Relaxed crystal structures

Ca3LaCr2Ti2O12 (Pm), relaxed in r2SCAN+U:
{"group": "Pm", "cell": {"a": 5.463, "b": 7.598, "c": 5.392, "beta": 89.8}, "sites": [["La", "1a", 0.0246, 0, 0.9928], ["Ca", "1a", 0.5393, 0, 0.5081], ["Ca", "1b", 0.9609, 0.5, 0.0108], ["Ca", "1b", 0.4622, 0.5, 0.4903], ["Cr", "2c", 0.0001, 0.2567, 0.4997], ["Ti", "2c", 0.499, 0.2549, 0], ["O", "1a", 0.4937, 0, 0.0724], ["O", "1a", 0.9808, 0, 0.4355], ["O", "1b", 0.5148, 0.5, 0.92], ["O", "1b", 0.0196, 0.5, 0.5752], ["O", "2c", 0.2841, 0.2098, 0.7147], ["O", "2c", 0.782, 0.2169, 0.7804], ["O", "2c", 0.7165, 0.2906, 0.2797], ["O", "2c", 0.213, 0.2885, 0.2107]]}

PdCrTiO6 (P42nm), relaxed in r2SCAN+U:
{"group": "P4_2nm", "cell": {"a": 4.517, "c": 8.985}, "sites": [["Pd", "2a", 0, 0, 0], ["Cr", "2a", 0, 0, 0.3347], ["Ti", "2a", 0, 0, 0.665], ["O", "4c", 0.1912, 0.1912, 0.4998], ["O", "4c", 0.194, 0.194, 0.1732], ["O", "4c", 0.2036, 0.2036, 0.8296]]}

Fe9Ti7O24 (P1), relaxed in r2SCAN+U:
{"group": "P1", "cell": {"a": 7.497, "b": 7.541, "c": 8.828, "alpha": 67.05, "beta": 67.07, "gamma": 85.36}, "sites": [["Fe", "1a", 0, 0, 0], ["Fe", "1a", -0.0029, 0.4945, 1.0064], ["Fe", "1a", 0.1787, 0.1866, 0.2116], ["Fe", "1a", 0.2516, 0.2484, 0.5006], ["Fe", "1a", 0.4336, 0.9304, 0.7158], ["Fe", "1a", 0.4955, 0.0006, 0.002], ["Fe", "1a", 0.6861, 0.6862, 0.2099], ["Fe", "1a", 0.7466, 0.7494, 0.5098], ["Fe", "1a", 0.936, 0.4253, 0.7182], ["Ti", "1a", 0.1777, 0.6939, 0.213], ["Ti", "1a", 0.246, 0.7449, 0.5044], ["Ti", "1a", 0.4377, 0.4327, 0.7146], ["Ti", "1a", 0.4951, 0.4988, 0.0085], ["Ti", "1a", 0.6864, 0.1817, 0.2105], ["Ti", "1a", 0.7471, 0.2473, 0.5038], ["Ti", "1a", 0.9383, 0.9351, 0.7119], ["O", "1a", -0.0005, 0.1666, 0.4593], ["O", "1a", 0.0208, 0.1574, 0.7578], ["O", "1a", 0.166, 0.5342, 0.4439], ["O", "1a", 0.1789, 0.5134, 0.7618], ["O", "1a", 0.1868, 0.5091, 0.1106], ["O", "1a", 0.2348, 0.9293, 0.6006], ["O", "1a", 0.2587, 0.9186, 0.9708], ["O", "1a", 0.2597, 0.9014, 0.2765], ["O", "1a", 0.4102, 0.2851, 0.9509], ["O", "1a", 0.4329, 0.2681, 0.2515], ["O", "1a", 0.4471, 0.2487, 0.6185], ["O", "1a", 0.4869, 0.6768, 0.1087], ["O", "1a", 0.4991, 0.6672, 0.4724], ["O", "1a", 0.5123, 0.6533, 0.7767], ["O", "1a", 0.664, 0.0353, 0.4425], ["O", "1a", 0.6888, 0.0144, 0.7465], ["O", "1a", 0.6892, 0.0058, 0.109], ["O", "1a", 0.7332, 0.428, 0.6063], ["O", "1a", 0.7498, 0.4254, 0.9676], ["O", "1a", 0.7723, 0.4036, 0.268], ["O", "1a", 0.9241, 0.7683, 0.9415], ["O", "1a", 0.9247, 0.7641, 0.2523], ["O", "1a", 0.9421, 0.7454, 0.6175], ["O", "1a", 0.9836, 0.1968, 0.0956]]}

Li4Ni3Ti3Sb2O16 (Cm), relaxed in r2SCAN+U:
{"group": "Cm", "cell": {"a": 10.269, "b": 5.907, "c": 9.601, "beta": 90.47}, "sites": [["Li", "2a", 0, 0, 0], ["Li", "2a", 0.0153, 0, 0.5149], ["Li", "2a", 0.337, 0, 0.5992], ["Li", "2a", 0.6681, 0, 0.0873], ["Ni", "2a", 0.171, 0, 0.2833], ["Ni", "4b", 0.0848, 0.2567, 0.7847], ["Ti", "2a", 0.8263, 0, 0.7773], ["Ti", "4b", 0.4117, 0.2471, 0.2815], ["Sb", "2a", 0.327, 0, 0.0017], ["Sb", "2a", 0.658, 0, 0.5126], ["O", "2a", 0.1612, 0, 0.9094], ["O", "2a", 0.3451, 0, 0.3903], ["O", "2a", 0.4787, 0, 0.1563], ["O", "2a", 0.5164, 0, 0.6461], ["O", "2a", 0.6794, 0, 0.8917], ["O", "2a", 0.8271, 0, 0.3903], ["O", "2a", 0.9916, 0, 0.6965], ["O", "2a", 0.9934, 0, 0.1912], ["O", "4b", 0.0778, 0.2531, 0.3965], ["O", "4b", 0.2458, 0.2807, 0.6418], ["O", "4b", 0.2661, 0.2254, 0.1529], ["O", "4b", 0.41, 0.2491, 0.9016]]}

Li4Ni3Ti3Sb2O16 (C2/m), relaxed in r2SCAN+U:
{"group": "C2/m", "cell": {"a": 10.317, "b": 5.941, "c": 10.519, "beta": 109.14}, "sites": [["Li", "4i", 0.9288, 0, 0.294], ["Li", "4i", 0.4378, 0, 0.8115], ["Ti", "2a", 0, 0, 0], ["Ni", "4e", 0.25, 0.25, 0], ["Ni", "2d", 0, 0.5, 0.5], ["Ti", "4f", 0.25, 0.25, 0.5], ["Sb", "4i", 0.2536, 0, 0.2445], ["O", "4i", 0.8779, 0, 0.1011], ["O", "4i", 0.3571, 0, 0.6012], ["O", "4i", 0.6359, 0, 0.871], ["O", "4i", 0.1435, 0, 0.3837], ["O", "8j", 0.8714, 0.2236, 0.8714], ["O", "8j", 0.3618, 0.2294, 0.3786]]}
